Relaxed structures from a DFT study of interstitial H at the coincidence interface of B20 CoSi(001) with Ti-terminated TiN(111)

They can include metastable forms and reference structures, such as a clean host or a free molecule. Learned potentials proposed many of the starting structures, and made any amorphous part.

A periodic cell (Co72HN45Si72Ti60), relaxed in r2SCAN with the first 54 atoms held:
250
Lattice="8.7644 0 0 -4.3822 13.1466 0 -0.7296 0.1152 23.0593" pbc="T T T"
N 1.45 0.997 18.618
N 7.294 0.954 18.637
N 2.917 3.534 18.581
N 0.014 3.611 18.566
N 5.823 3.569 18.634
N -1.472 6.168 18.585
N 1.44 6.208 18.599
N 4.365 6.162 18.616
N 4.38 0.949 18.683
N -2.945 8.817 18.679
N -0.006 8.824 18.674
N 2.901 8.774 18.662
N -1.475 11.44 18.699
N -4.361 11.509 18.673
N 1.457 11.472 18.734
Ti 2.895 5.268 19.647
Ti -1.435 2.768 19.661
Ti -1.472 7.897 19.737
Ti 2.973 10.552 19.706
Ti 0.004 0.122 19.779
Ti 2.877 0.099 19.753
Ti 4.371 2.693 19.843
Ti 1.453 2.789 19.82
Ti 5.835 5.296 19.815
Ti -0.015 5.352 19.8
Ti 4.337 7.865 19.83
Ti -2.953 10.542 19.849
Ti 1.444 7.903 19.906
Ti -0.01 10.596 19.942
Ti 1.472 13.241 19.915
Co -0.924 4.048 21.729
Co 3.558 4.154 21.725
Si 2.731 1.835 21.796
Si -1.687 6.347 21.818
Si 2.69 6.474 21.803
Si 6.923 1.785 21.872
Co -0.784 8.612 21.863
Co 3.519 8.699 21.856
Co -0.718 12.825 21.891
Co 3.406 12.785 21.879
Si -1.666 10.73 22
Si 2.469 10.727 22.034
Si 1.313 4.169 22.196
Si -3.056 12.839 22.184
Si 5.69 4.057 22.405
Si -3.041 8.518 22.393
Co 0.435 1.923 22.494
Co 0.453 6.366 22.608
Co 4.849 6.366 22.59
Si 1.326 8.508 22.609
Co 4.795 1.92 22.721
Co -3.926 10.729 22.677
Si 1.307 12.811 22.71
Co 0.402 10.696 22.89
Co -1.037 5.253 0.846
Co 3.328 5.259 0.804
Co 3.305 0.837 0.854
Co 7.756 0.878 0.945
Si -0.136 3.102 0.879
Si 4.184 3.124 0.888
Si -0.163 7.496 0.948
Si 4.243 7.515 0.933
Co -1.067 9.613 0.974
Co 3.346 9.649 1.015
Si 4.248 11.868 1.022
Si -0.2 11.885 1.052
Si 1.203 0.915 1.696
Si 1.207 5.286 1.672
Si 5.581 5.294 1.668
Si 5.567 0.925 1.779
Co 2.073 3.046 1.761
Co 6.474 3.056 1.781
Co -2.307 7.438 1.807
Co 2.087 7.434 1.811
Si -3.184 9.684 1.772
Si 1.198 9.668 1.864
Co -2.315 11.825 1.873
Co 2.084 11.83 1.905
Co -0.121 3.979 3.038
Co 4.255 3.983 3.03
Si 3.369 1.743 3.119
Si 7.773 1.75 3.141
Si -0.995 6.108 3.101
Si 3.393 6.113 3.094
Co -0.135 8.344 3.114
Co 4.261 8.357 3.106
Co -0.134 12.76 3.141
Co 4.266 12.763 3.135
Si -1.007 10.503 3.195
Si 3.397 10.514 3.209
Si 2.01 3.929 3.899
Si 6.398 3.931 3.908
Co 1.145 1.788 4
Co 5.518 1.788 4
Co 1.139 6.169 3.97
Co 5.522 6.166 3.966
Si -2.364 8.31 3.96
Si 2.022 8.307 3.968
Si -2.378 12.698 3.991
Si 2.011 12.7 4.008
Co -3.237 10.555 4.052
Co 1.136 10.557 4.06
Co -1.049 5.249 5.245
Co 3.323 5.249 5.23
Co 3.32 0.871 5.291
Co 7.717 0.874 5.297
Si -0.186 3.107 5.303
Si 4.193 3.107 5.282
Si -0.179 7.491 5.333
Si 4.213 7.498 5.32
Co -1.059 9.636 5.325
Co 3.329 9.638 5.324
Si -0.188 11.872 5.385
Si 4.204 11.878 5.387
Si 1.178 5.301 6.099
Si 5.583 5.292 6.085
Si 1.172 0.915 6.172
Si 5.572 0.909 6.155
Co 2.05 3.049 6.151
Co 6.45 3.043 6.16
Co -2.32 7.448 6.185
Co 2.052 7.461 6.177
Si -3.188 9.691 6.194
Si 1.188 9.693 6.194
Co -2.327 11.822 6.257
Co 2.065 11.826 6.252
Co -0.14 3.979 7.427
Co 4.262 3.979 7.386
Si 3.378 6.139 7.428
Si 3.362 1.737 7.505
Si -1.008 6.121 7.523
Co -0.132 8.366 7.484
Co 4.266 8.372 7.479
Co -0.114 12.747 7.507
Co 4.244 12.759 7.526
Si 7.759 1.741 7.602
Si -1.01 10.507 7.621
Si 3.382 10.518 7.619
Si 1.976 3.924 8.239
Si 6.42 3.935 8.279
Co 1.11 6.193 8.317
Co 5.522 6.158 8.281
Si 2.012 8.308 8.343
Co 1.093 1.826 8.441
Co 5.546 1.78 8.351
Si -2.348 8.29 8.36
Co 1.135 10.545 8.44
Si -2.415 12.676 8.394
Si 2.039 12.699 8.414
Co -3.265 10.546 8.487
Co 3.3 5.232 9.463
Co 3.289 0.854 9.609
Si 4.201 3.121 9.638
Co -1.033 5.199 9.681
Si 4.224 7.418 9.746
Co 3.349 9.554 9.741
Co -1.024 9.554 9.762
Co 7.701 0.851 9.879
Si -0.193 11.852 9.924
Si -0.144 7.405 9.955
Si -0.161 3.098 10.146
Si 4.205 11.748 10.152
Si 5.363 5.203 10.325
Si 1.235 5.198 10.356
Si 5.367 0.975 10.464
Co 2.179 3.102 10.461
Co 6.287 3.141 10.488
Co -2.348 7.229 10.501
Co 2.112 7.314 10.492
Si 1.207 9.569 10.535
Si 1.259 0.944 10.559
Si -3.182 9.455 10.553
Co -2.312 11.768 10.627
Co 1.952 11.849 10.604
H 7.37 0.92 11.758
Ti 4.398 2.69 12.441
Ti 2.909 5.326 12.415
Ti 2.923 0.086 12.512
Ti -0.036 5.377 12.512
Ti 4.368 8.023 12.456
Ti -1.503 8.059 12.526
Ti -0.003 10.642 12.543
Ti -4.382 13.137 12.527
Ti 7.324 2.649 12.583
Ti 1.42 2.677 12.605
Ti 5.902 5.365 12.649
Ti 1.451 8.029 12.623
Ti 2.913 10.575 12.553
Ti -2.937 10.662 12.709
Ti 1.519 13.177 12.68
N 4.384 4.455 13.626
N 2.93 1.828 13.67
N 5.843 1.824 13.731
N -1.441 4.427 13.698
N 1.45 4.485 13.66
N -0.023 7.11 13.68
N 2.919 7.098 13.676
N 5.828 7.149 13.696
N -1.469 9.761 13.738
N -0.006 12.362 13.725
N -0.009 1.781 13.755
N 4.365 9.72 13.757
N 1.456 9.763 13.771
N 2.938 12.315 13.791
N -2.907 12.389 13.786
Ti 1.469 0.954 14.938
Ti 4.367 0.959 14.94
Ti -0.014 3.61 14.928
Ti 2.937 3.595 14.855
Ti 5.832 3.569 14.888
Ti -1.467 6.216 14.903
Ti 1.463 6.207 14.866
Ti 4.359 6.207 14.869
Ti -2.932 8.841 14.941
Ti 2.92 8.836 14.939
Ti -0.02 8.852 14.937
Ti 7.319 0.948 14.992
Ti -1.433 11.482 14.962
Ti 1.443 11.454 14.958
Ti 4.368 11.48 14.992
N 4.376 2.705 16.147
N 2.918 5.337 16.125
N 5.828 5.341 16.144
N -0.005 5.351 16.147
N 1.469 2.713 16.153
N 7.293 2.711 16.161
N -1.473 7.965 16.181
N 1.447 7.969 16.183
N 4.371 7.959 16.172
N -2.921 10.587 16.22
N -0.006 10.586 16.225
N 2.912 10.578 16.21
N -4.38 13.219 16.207
N -1.451 13.216 16.201
N 1.444 13.212 16.213
Ti 0.011 1.826 17.406
Ti 2.918 1.833 17.419
Ti 5.825 1.817 17.423
Ti 1.445 4.446 17.355
Ti 4.393 4.444 17.398
Ti -1.481 4.468 17.4
Ti -0.002 7.083 17.415
Ti 2.907 7.09 17.416
Ti 5.818 7.079 17.423
Ti -2.933 12.329 17.426
Ti -1.466 9.723 17.484
Ti 1.438 9.717 17.484
Ti 4.375 9.707 17.469
Ti 0.008 12.331 17.504
Ti 2.906 12.355 17.473

A periodic cell (Co72HN45Si72Ti60), relaxed in r2SCAN with the first 54 atoms held:
250
Lattice="8.7644 0 0 -4.3822 13.1466 0 -0.7296 0.1152 23.0593" pbc="T T T"
N 1.45 0.997 18.618
N 7.294 0.954 18.637
N 2.917 3.534 18.581
N 0.014 3.611 18.566
N 5.823 3.569 18.634
N -1.472 6.168 18.585
N 1.44 6.208 18.599
N 4.365 6.162 18.616
N 4.38 0.949 18.683
N -2.945 8.817 18.679
N -0.006 8.824 18.674
N 2.901 8.774 18.662
N -1.475 11.44 18.699
N -4.361 11.509 18.673
N 1.457 11.472 18.734
Ti 2.895 5.268 19.647
Ti -1.435 2.768 19.661
Ti -1.472 7.897 19.737
Ti 2.973 10.552 19.706
Ti 0.004 0.122 19.779
Ti 2.877 0.099 19.753
Ti 4.371 2.693 19.843
Ti 1.453 2.789 19.82
Ti 5.835 5.296 19.815
Ti -0.015 5.352 19.8
Ti 4.337 7.865 19.83
Ti -2.953 10.542 19.849
Ti 1.444 7.903 19.906
Ti -0.01 10.596 19.942
Ti 1.472 13.241 19.915
Co -0.924 4.048 21.729
Co 3.558 4.154 21.725
Si 2.731 1.835 21.796
Si -1.687 6.347 21.818
Si 2.69 6.474 21.803
Si 6.923 1.785 21.872
Co -0.784 8.612 21.863
Co 3.519 8.699 21.856
Co -0.718 12.825 21.891
Co 3.406 12.785 21.879
Si -1.666 10.73 22
Si 2.469 10.727 22.034
Si 1.313 4.169 22.196
Si -3.056 12.839 22.184
Si 5.69 4.057 22.405
Si -3.041 8.518 22.393
Co 0.435 1.923 22.494
Co 0.453 6.366 22.608
Co 4.849 6.366 22.59
Si 1.326 8.508 22.609
Co 4.795 1.92 22.721
Co -3.926 10.729 22.677
Si 1.307 12.811 22.71
Co 0.402 10.696 22.89
Co -1.032 5.251 0.845
Co 3.333 5.258 0.803
Co 3.31 0.836 0.853
Co 7.762 0.877 0.943
Si -0.13 3.102 0.878
Si 4.189 3.124 0.888
Si -0.158 7.495 0.947
Si 4.248 7.514 0.932
Co -1.061 9.611 0.973
Co 3.351 9.648 1.014
Si 4.254 11.867 1.021
Si -0.195 11.884 1.052
Si 1.21 0.913 1.694
Si 1.213 5.283 1.67
Si 5.587 5.292 1.667
Si 5.574 0.923 1.778
Co 2.08 3.043 1.76
Co 6.481 3.054 1.78
Co -2.301 7.435 1.806
Co 2.094 7.431 1.81
Si -3.178 9.681 1.77
Si 1.205 9.665 1.862
Co -2.308 11.822 1.871
Co 2.092 11.827 1.904
Co -0.11 3.976 3.037
Co 4.265 3.98 3.029
Si 3.38 1.741 3.116
Si 7.783 1.748 3.138
Si -0.985 6.105 3.098
Si 3.402 6.11 3.092
Co -0.125 8.339 3.112
Co 4.271 8.353 3.104
Co -0.123 12.757 3.14
Co 4.277 12.759 3.133
Si -0.997 10.499 3.192
Si 3.408 10.51 3.206
Si 2.022 3.925 3.898
Si 6.409 3.928 3.906
Co 1.158 1.784 3.996
Co 5.53 1.784 3.996
Co 1.151 6.163 3.967
Co 5.533 6.161 3.964
Si -2.353 8.305 3.958
Si 2.034 8.302 3.966
Si -2.367 12.694 3.99
Si 2.023 12.696 4.006
Co -3.225 10.55 4.05
Co 1.148 10.551 4.056
Co -1.035 5.244 5.242
Co 3.339 5.243 5.229
Co 3.335 0.866 5.288
Co 7.734 0.871 5.292
Si -0.17 3.103 5.299
Si 4.208 3.102 5.281
Si -0.165 7.483 5.329
Si 4.227 7.491 5.32
Co -1.044 9.629 5.32
Co 3.346 9.63 5.32
Si -0.173 11.866 5.378
Si 4.219 11.873 5.384
Si 5.592 0.906 6.15
Si 1.195 5.295 6.097
Si 5.598 5.286 6.084
Si 1.188 0.912 6.166
Co 2.067 3.043 6.151
Co 6.467 3.039 6.154
Co -2.305 7.439 6.183
Co 2.068 7.45 6.176
Si -3.173 9.684 6.191
Si 1.207 9.684 6.186
Co 2.083 11.819 6.246
Co -2.311 11.817 6.255
Co -0.118 3.974 7.42
Co 4.282 3.971 7.387
Si 3.396 6.13 7.432
Si 3.382 1.732 7.506
Si -0.988 6.114 7.522
Co -0.106 8.351 7.474
Co 4.283 8.362 7.479
Co -0.095 12.743 7.496
Co 4.264 12.755 7.52
Si 7.781 1.739 7.596
Si -0.991 10.491 7.602
Si 3.405 10.509 7.615
Si 1.996 3.914 8.242
Co 5.57 1.774 8.348
Si 6.444 3.929 8.273
Co 5.541 6.148 8.283
Co 1.13 6.183 8.322
Si 2.035 8.296 8.345
Co 1.115 1.817 8.436
Si -2.33 8.279 8.355
Co 1.169 10.53 8.422
Si -2.396 12.684 8.383
Si 2.064 12.696 8.406
Co -3.249 10.535 8.481
Co 3.323 5.218 9.467
Co 3.332 0.851 9.614
Si 4.226 3.102 9.64
Co -1.008 5.183 9.679
Co -0.986 9.531 9.728
Co 3.371 9.545 9.748
Si 4.247 7.408 9.751
Si -0.145 11.861 9.814
Co 7.733 0.842 9.862
Si -0.118 7.392 9.966
Si -0.138 3.072 10.169
Si 4.212 11.744 10.154
Si 5.391 5.185 10.324
Si 1.253 5.179 10.358
Si 5.446 0.973 10.481
Co 2.203 3.087 10.463
Co 6.322 3.122 10.479
Co -2.324 7.217 10.503
Co 2.134 7.302 10.497
Si 1.226 9.575 10.534
Co -2.288 11.784 10.544
Si 1.277 0.935 10.558
Si -3.147 9.453 10.552
Co 1.967 11.871 10.617
H -1.519 11.537 11.877
Ti 4.392 2.692 12.438
Ti 2.908 5.333 12.418
Ti -0.033 5.394 12.506
Ti 4.365 8.025 12.45
Ti -1.503 8.058 12.528
Ti -4.398 13.146 12.534
Ti 2.907 0.12 12.558
Ti 1.412 2.691 12.602
Ti 7.31 2.664 12.582
Ti 1.449 8.031 12.622
Ti 0.008 10.628 12.553
Ti 2.9 10.576 12.564
Ti 5.898 5.378 12.652
Ti -2.959 10.644 12.737
Ti 1.489 13.166 12.702
N 4.382 4.459 13.627
N -0.015 1.787 13.738
N 5.833 1.83 13.725
N 2.92 1.853 13.685
N -1.443 4.422 13.683
N 1.448 4.491 13.661
N -0.024 7.114 13.684
N 2.917 7.102 13.681
N 5.825 7.154 13.699
N -1.476 9.762 13.75
N -0.01 12.366 13.74
N 4.351 9.712 13.762
N 1.456 9.757 13.788
N 2.931 12.313 13.791
N -2.925 12.4 13.778
Ti 1.45 0.958 14.94
Ti 4.366 0.969 14.946
Ti -0.02 3.604 14.923
Ti 2.934 3.602 14.854
Ti 5.828 3.568 14.888
Ti -1.469 6.214 14.902
Ti 1.459 6.209 14.868
Ti 4.357 6.21 14.871
Ti -2.937 8.837 14.947
Ti 2.921 8.837 14.944
Ti -0.026 8.851 14.94
Ti 7.31 0.949 14.959
Ti -1.444 11.488 14.981
Ti 1.44 11.459 14.97
Ti 4.361 11.486 14.995
N -0.008 5.35 16.145
N 2.916 5.339 16.127
N 5.827 5.341 16.144
N 1.465 2.718 16.154
N 4.373 2.709 16.15
N 7.29 2.709 16.158
N -1.475 7.963 16.183
N 1.443 7.968 16.185
N 4.37 7.958 16.176
N -2.926 10.589 16.223
N -0.012 10.588 16.229
N 2.908 10.579 16.217
N -4.388 13.225 16.205
N -1.457 13.22 16.203
N 1.443 13.216 16.215
Ti 0.007 1.828 17.405
Ti 2.916 1.833 17.416
Ti 5.826 1.818 17.423
Ti 1.443 4.447 17.355
Ti 4.392 4.444 17.398
Ti -1.481 4.47 17.402
Ti -0.003 7.082 17.417
Ti 2.906 7.09 17.417
Ti 5.818 7.078 17.425
Ti -2.933 12.33 17.434
Ti -1.467 9.725 17.486
Ti 1.435 9.718 17.484
Ti 4.375 9.71 17.47
Ti 0.006 12.332 17.509
Ti 2.907 12.357 17.473

A periodic cell (Co72HN45Si72Ti60), relaxed in r2SCAN with the first 54 atoms held:
250
Lattice="8.7644 0 0 -4.3822 13.1466 0 -0.7296 0.1152 23.0593" pbc="T T T"
N 1.45 0.997 18.618
N 7.294 0.954 18.637
N 2.917 3.534 18.581
N 0.014 3.611 18.566
N 5.823 3.569 18.634
N -1.472 6.168 18.585
N 1.44 6.208 18.599
N 4.365 6.162 18.616
N 4.38 0.949 18.683
N -2.945 8.817 18.679
N -0.006 8.824 18.674
N 2.901 8.774 18.662
N -1.475 11.44 18.699
N -4.361 11.509 18.673
N 1.457 11.472 18.734
Ti 2.895 5.268 19.647
Ti -1.435 2.768 19.661
Ti -1.472 7.897 19.737
Ti 2.973 10.552 19.706
Ti 0.004 0.122 19.779
Ti 2.877 0.099 19.753
Ti 4.371 2.693 19.843
Ti 1.453 2.789 19.82
Ti 5.835 5.296 19.815
Ti -0.015 5.352 19.8
Ti 4.337 7.865 19.83
Ti -2.953 10.542 19.849
Ti 1.444 7.903 19.906
Ti -0.01 10.596 19.942
Ti 1.472 13.241 19.915
Co -0.924 4.048 21.729
Co 3.558 4.154 21.725
Si 2.731 1.835 21.796
Si -1.687 6.347 21.818
Si 2.69 6.474 21.803
Si 6.923 1.785 21.872
Co -0.784 8.612 21.863
Co 3.519 8.699 21.856
Co -0.718 12.825 21.891
Co 3.406 12.785 21.879
Si -1.666 10.73 22
Si 2.469 10.727 22.034
Si 1.313 4.169 22.196
Si -3.056 12.839 22.184
Si 5.69 4.057 22.405
Si -3.041 8.518 22.393
Co 0.435 1.923 22.494
Co 0.453 6.366 22.608
Co 4.849 6.366 22.59
Si 1.326 8.508 22.609
Co 4.795 1.92 22.721
Co -3.926 10.729 22.677
Si 1.307 12.811 22.71
Co 0.402 10.696 22.89
Co -1.033 5.258 0.845
Co 3.332 5.264 0.804
Co 3.309 0.842 0.855
Co 7.76 0.882 0.944
Si -0.131 3.107 0.878
Si 4.188 3.129 0.888
Si -0.158 7.502 0.947
Si 4.248 7.521 0.931
Co -1.063 9.619 0.975
Co 3.349 9.655 1.015
Si 4.253 11.874 1.022
Si -0.195 11.891 1.052
Si 1.208 0.923 1.696
Si 1.212 5.293 1.671
Si 5.586 5.301 1.666
Si 5.572 0.932 1.779
Co 2.078 3.053 1.761
Co 6.479 3.063 1.78
Co -2.302 7.447 1.805
Co 2.092 7.443 1.81
Si -3.179 9.694 1.771
Si 1.204 9.678 1.864
Co -2.309 11.834 1.873
Co 2.089 11.839 1.905
Co -0.113 3.989 3.036
Co 4.262 3.993 3.028
Si 3.377 1.755 3.119
Si 7.781 1.761 3.14
Si -0.987 6.12 3.096
Si 3.4 6.125 3.089
Co -0.127 8.356 3.111
Co 4.269 8.37 3.103
Co -0.126 12.772 3.141
Co 4.275 12.774 3.134
Si -0.998 10.516 3.194
Si 3.406 10.527 3.207
Si 2.019 3.942 3.898
Si 6.407 3.945 3.905
Co 1.155 1.801 3.999
Co 5.527 1.802 3.999
Co 1.148 6.184 3.965
Co 5.53 6.182 3.958
Si -2.353 8.327 3.956
Si 2.031 8.324 3.965
Co -3.227 10.573 4.05
Si -2.368 12.714 3.993
Si 2.021 12.716 4.009
Co 1.145 10.574 4.059
Co -1.038 5.267 5.237
Co 3.334 5.266 5.224
Co 3.332 0.888 5.295
Co 7.729 0.892 5.296
Si -0.174 3.124 5.299
Si 4.204 3.122 5.281
Si -0.166 7.512 5.329
Si 4.224 7.518 5.315
Co -1.046 9.657 5.324
Co 3.34 9.659 5.322
Si -0.175 11.892 5.389
Si 4.218 11.898 5.389
Si 1.192 5.321 6.092
Si 5.593 5.313 6.074
Si 1.186 0.937 6.174
Si 5.586 0.931 6.158
Co 2.062 3.065 6.154
Co 6.464 3.062 6.155
Co -2.306 7.474 6.176
Co 2.063 7.483 6.173
Si -3.173 9.717 6.191
Si 1.202 9.719 6.194
Co -2.314 11.846 6.263
Co 2.078 11.85 6.254
Co -0.122 4.007 7.412
Co 4.272 4.003 7.379
Si 3.387 6.161 7.419
Si 3.376 1.758 7.519
Si -0.989 6.147 7.51
Co -0.114 8.392 7.48
Co 4.278 8.4 7.469
Co -0.097 12.773 7.514
Co 4.267 12.785 7.53
Si 7.778 1.769 7.602
Si -0.989 10.537 7.624
Si 3.401 10.547 7.617
Si 1.985 3.944 8.244
Si 6.436 3.974 8.256
Co 1.123 6.219 8.312
Co 5.537 6.199 8.251
Si -2.327 8.326 8.348
Si 2.027 8.336 8.338
Co 1.11 1.847 8.449
Co 5.562 1.805 8.355
Co 1.155 10.579 8.446
Si -2.389 12.707 8.407
Si 2.059 12.728 8.418
Co -3.244 10.573 8.483
Co 3.312 5.26 9.455
Co 3.329 0.876 9.637
Si 4.21 3.146 9.633
Co -1.006 5.228 9.67
Si 4.239 7.457 9.721
Co 3.368 9.587 9.734
Co -0.996 9.585 9.763
Co 7.74 0.871 9.87
Si -0.123 7.434 9.953
Si -0.158 11.886 9.954
Si -0.14 3.112 10.218
Si 4.231 11.776 10.152
Si 5.382 5.279 10.278
Co 6.316 3.182 10.415
Si 1.25 5.229 10.352
Si 5.461 1.002 10.485
Co 2.193 3.128 10.471
Co -2.33 7.271 10.48
Co 2.136 7.341 10.481
Si -3.163 9.475 10.544
Si 1.233 9.592 10.534
Si 1.27 0.959 10.566
Co -2.292 11.783 10.631
Co 1.996 11.885 10.624
H 5.918 3.574 11.863
Ti 2.91 5.32 12.415
Ti 4.371 8.016 12.446
Ti 2.906 0.076 12.523
Ti 4.377 2.641 12.468
Ti -0.029 5.364 12.513
Ti -1.505 8.05 12.527
Ti -0.01 10.627 12.54
Ti -4.394 13.136 12.535
Ti 7.33 2.619 12.617
Ti 1.418 2.668 12.61
Ti 5.895 5.351 12.635
Ti 1.446 8.025 12.617
Ti 2.909 10.572 12.559
Ti -2.944 10.655 12.708
Ti 1.487 13.15 12.697
N 4.379 4.45 13.634
N 2.913 1.813 13.695
N 5.832 1.809 13.741
N -1.439 4.407 13.695
N 1.45 4.474 13.663
N -0.025 7.1 13.675
N 2.917 7.093 13.669
N 5.825 7.143 13.696
N -1.476 9.755 13.737
N -0.017 12.35 13.73
N 0.001 1.767 13.758
N 4.361 9.711 13.755
N 1.452 9.754 13.772
N 2.932 12.305 13.793
N -2.924 12.384 13.779
Ti 1.457 0.945 14.94
Ti -0.015 3.596 14.932
Ti 2.934 3.589 14.855
Ti 5.828 3.562 14.908
Ti -1.468 6.211 14.896
Ti 1.461 6.201 14.866
Ti 4.357 6.207 14.865
Ti -2.936 8.837 14.94
Ti -0.023 8.842 14.935
Ti 2.917 8.829 14.936
Ti 7.308 0.934 14.966
Ti 4.37 0.951 14.95
Ti 1.439 11.445 14.964
Ti -1.442 11.474 14.964
Ti 4.36 11.475 14.994
N -0.008 5.347 16.144
N 2.917 5.334 16.124
N 5.827 5.336 16.141
N 1.469 2.711 16.158
N 4.372 2.701 16.152
N 7.291 2.7 16.162
N -1.475 7.959 16.179
N 1.444 7.965 16.181
N 4.369 7.953 16.17
N -2.925 10.583 16.221
N -0.011 10.581 16.226
N 2.909 10.572 16.214
N -4.386 13.214 16.208
N -1.455 13.209 16.205
N 1.442 13.206 16.217
Ti 0.008 1.825 17.407
Ti 2.917 1.831 17.418
Ti 5.825 1.815 17.425
Ti 1.443 4.446 17.358
Ti 4.391 4.443 17.399
Ti -1.48 4.469 17.404
Ti -0.002 7.082 17.415
Ti 2.905 7.089 17.416
Ti 5.818 7.073 17.419
Ti -2.931 12.323 17.433
Ti -1.467 9.722 17.483
Ti 1.436 9.716 17.483
Ti 4.374 9.704 17.467
Ti 0.006 12.327 17.509
Ti 2.905 12.354 17.474
